Relaxed structures: I4/mmm Ba4As2O(001) on Cmcm CsCuO(100)

2 cells of Ba4As2O(001) on 1 of CsCuO(100), with [010] along [001]; the film is strained by −0.5% and −4.3% in the plane and +1.6% along its normal. The learned potential PET-MAD placed the film on the substrate, for up to three pairs of terminations. DFT then relaxed up to 6 Å on each side of the interface, with the rest of the substrate held and the rest of the film rigid, and the same atoms of each slab alone.

The interface (12 As, 24 Ba, 16 Cs, 16 Cu and 22 O atoms), relaxed in r2SCAN+rVV10:
90
Lattice="4.9161 0 0 0 10.2176 0 0 0 61.44" pbc="T T F"
Cs 1.233 2.037 6.937
Cs 3.693 8.2 6.942
O 3.677 3.778 7.094
Cu 2.45 5.121 7.086
Cu 4.91 5.117 7.086
O 1.221 6.461 7.093
Cu 0 0.002 9.876
Cu 2.457 0.006 9.876
O 1.227 1.343 9.869
O 3.684 8.884 9.876
Cs 3.691 3.24 10.018
Cs 1.236 6.99 10.021
Cs 1.229 1.838 12.976
O 3.687 3.764 12.976
Cu 0 5.109 12.976
Cu 2.458 5.109 12.976
O 1.229 6.453 12.976
Cs 3.687 8.38 12.976
Cu 0 0 15.98
Cu 2.458 0 15.98
O 1.229 1.344 15.98
Cs 3.687 3.271 15.98
Cs 1.229 6.947 15.98
O 3.687 8.873 15.98
Cs 1.229 1.838 18.983
O 3.687 3.764 18.983
Cu 0 5.109 18.983
Cu 2.458 5.109 18.983
O 1.229 6.453 18.983
Cs 3.687 8.38 18.983
Cu 0 0 21.986
Cu 2.458 0 21.986
O 1.229 1.344 21.986
Cs 3.687 3.271 21.986
Cs 1.229 6.947 21.986
O 3.687 8.873 21.986
O 3.712 3.761 24.931
Cu 0.024 5.094 24.9
O 1.25 6.429 24.942
Cs 1.371 1.769 25.037
Cu 2.481 5.096 24.956
Cs 3.641 8.402 25.063
Cs 4.163 3.222 27.783
Cs 0.866 6.921 27.838
O 1.396 1.379 28.143
Cu 2.473 10.152 28.116
O 3.599 8.75 28.187
Cu 4.9 10.088 29.095
Ba 2.074 2.183 30.443
Ba 2.869 7.855 30.665
As 0.067 4.992 31.099
As 0.051 10.196 31.471
Ba 2.531 5.026 33.344
O 2.599 7.594 33.371
Ba 0.037 2.618 33.73
Ba 2.527 10.187 33.829
Ba 0.126 7.559 33.861
O 2.496 2.488 34.108
As 0.071 5.06 36.112
As 0.071 10.168 36.112
Ba 2.529 2.505 36.793
Ba 2.529 7.614 36.793
Ba 0.071 5.059 39.405
Ba 0.071 10.168 39.405
As 2.529 2.505 40.085
As 2.529 7.614 40.085
Ba 0.071 2.505 42.479
O 0.071 5.059 42.478
Ba 2.529 5.059 42.479
Ba 0.071 7.614 42.479
O 0.071 10.168 42.478
Ba 2.529 10.168 42.479
As 2.529 2.505 44.871
As 2.529 7.614 44.871
Ba 0.071 5.059 45.552
Ba 0.071 10.168 45.552
Ba 2.529 2.505 48.164
Ba 2.529 7.614 48.164
As 0.07 5.059 48.844
As 0.07 10.168 48.844
Ba 0.068 2.512 51.333
Ba 0.068 7.62 51.333
Ba 2.523 5.066 51.453
Ba 2.523 10.175 51.453
O 2.526 2.51 51.878
O 2.526 7.619 51.878
As 0.064 5.061 53.685
As 0.064 10.17 53.685
Ba 2.525 2.515 54.442
Ba 2.525 7.624 54.442

The strained slab of I4/mmm Ba4As2O(001) alone (12 As, 24 Ba and 6 O atoms), relaxed in r2SCAN+rVV10:
42
Lattice="4.9161 0 0 0 10.2176 0 0 0 38.4" pbc="T T F"
Ba 2.544 2.498 7.284
Ba 2.545 7.605 7.284
As 0.086 5.048 7.989
As 0.085 10.157 7.989
O 2.545 2.495 9.829
O 2.545 7.604 9.828
Ba 2.543 5.05 10.22
Ba 2.542 10.158 10.218
Ba 0.086 2.494 10.356
Ba 0.086 7.604 10.356
As 0.088 5.048 12.832
As 0.088 10.156 12.832
Ba 2.546 2.493 13.513
Ba 2.546 7.601 13.513
Ba 0.088 5.047 16.124
Ba 0.088 10.156 16.124
As 2.546 2.493 16.805
As 2.546 7.602 16.805
Ba 0.088 2.493 19.198
O 0.088 5.047 19.198
Ba 2.546 5.047 19.198
Ba 0.088 7.602 19.198
O 0.088 10.156 19.198
Ba 2.546 10.156 19.198
As 2.546 2.493 21.591
As 2.546 7.602 21.591
Ba 0.088 5.047 22.272
Ba 0.088 10.156 22.272
Ba 2.546 2.493 24.883
Ba 2.546 7.602 24.883
As 0.087 5.047 25.564
As 0.087 10.156 25.564
Ba 0.085 2.499 28.052
Ba 0.085 7.608 28.052
Ba 2.54 5.054 28.172
Ba 2.54 10.162 28.172
O 2.543 2.498 28.598
O 2.543 7.607 28.598
As 0.081 5.049 30.404
As 0.081 10.158 30.404
Ba 2.542 2.503 31.161
Ba 2.542 7.612 31.161
